Relaxed crystal structures

ZrTeSe (P3m1), relaxed in r2SCAN+D4:
{"group": "P3m1", "cell": {"a": 3.903, "c": 6.57}, "sites": [["Zr", "1a", 0, 0, 0], ["Te", "1b", "1/3", "2/3", 0.2816], ["Se", "1c", "2/3", "1/3", 0.7772]]}

LiZrTe2 (P-3m1), relaxed in r2SCAN+D4:
{"group": "P-3m1", "cell": {"a": 4.02, "c": 7.095}, "sites": [["Zr", "1a", 0, 0, 0], ["Li", "1b", 0, 0, 0.5], ["Te", "2d", "1/3", "2/3", 0.2525]]}

ZrTe2S (P21/m), relaxed in r2SCAN+D4:
{"group": "P2_1/m", "cell": {"a": 5.94, "b": 3.825, "c": 10.089, "beta": 102.16}, "sites": [["Zr", "2e", 0.2288, 0.25, 0.6326], ["S", "2e", 0.784, 0.25, 0.5407], ["Te", "2e", 0.4426, 0.25, 0.2034], ["Te", "2e", 0.8847, 0.25, 0.159]]}

ZrTe3 (Cmcm), relaxed in r2SCAN+D4:
{"group": "Cmcm", "cell": {"a": 4.42, "b": 23.804, "c": 4.353}, "sites": [["Zr", "4c", 0, 0.1642, 0.25], ["Te", "4c", 0, 0.2907, 0.25], ["Te", "4c", 0, 0.5788, 0.25], ["Te", "4c", 0, 0.9221, 0.25]]}

Zr3Te4Se2 (C2/m), relaxed in r2SCAN+D4:
{"group": "C2/m", "cell": {"a": 20.452, "b": 3.935, "c": 6.733, "beta": 89.44}, "sites": [["Zr", "2a", 0, 0, 0], ["Zr", "4i", 0.3352, 0, -0.0057], ["Se", "4i", 0.1101, 0, 0.2214], ["Te", "4i", 0.4448, 0, 0.2697], ["Te", "4i", 0.7762, 0, 0.2639]]}

ZrTe2 (R-3m), relaxed in r2SCAN+D4:
{"group": "R-3m", "cell": {"a": 4.004, "c": 21.172}, "sites": [["Zr", "3a", 0, 0, 0], ["Te", "6c", 0, 0, 0.2499]]}

ZrTe2Se (P21/m), relaxed in r2SCAN+D4:
{"group": "P2_1/m", "cell": {"a": 5.85, "b": 3.9, "c": 10.112, "beta": 99.57}, "sites": [["Zr", "2e", 0.263, 0.25, 0.6425], ["Se", "2e", 0.7711, 0.25, 0.5472], ["Te", "2e", 0.4338, 0.25, 0.1928], ["Te", "2e", 0.8888, 0.25, 0.161]]}
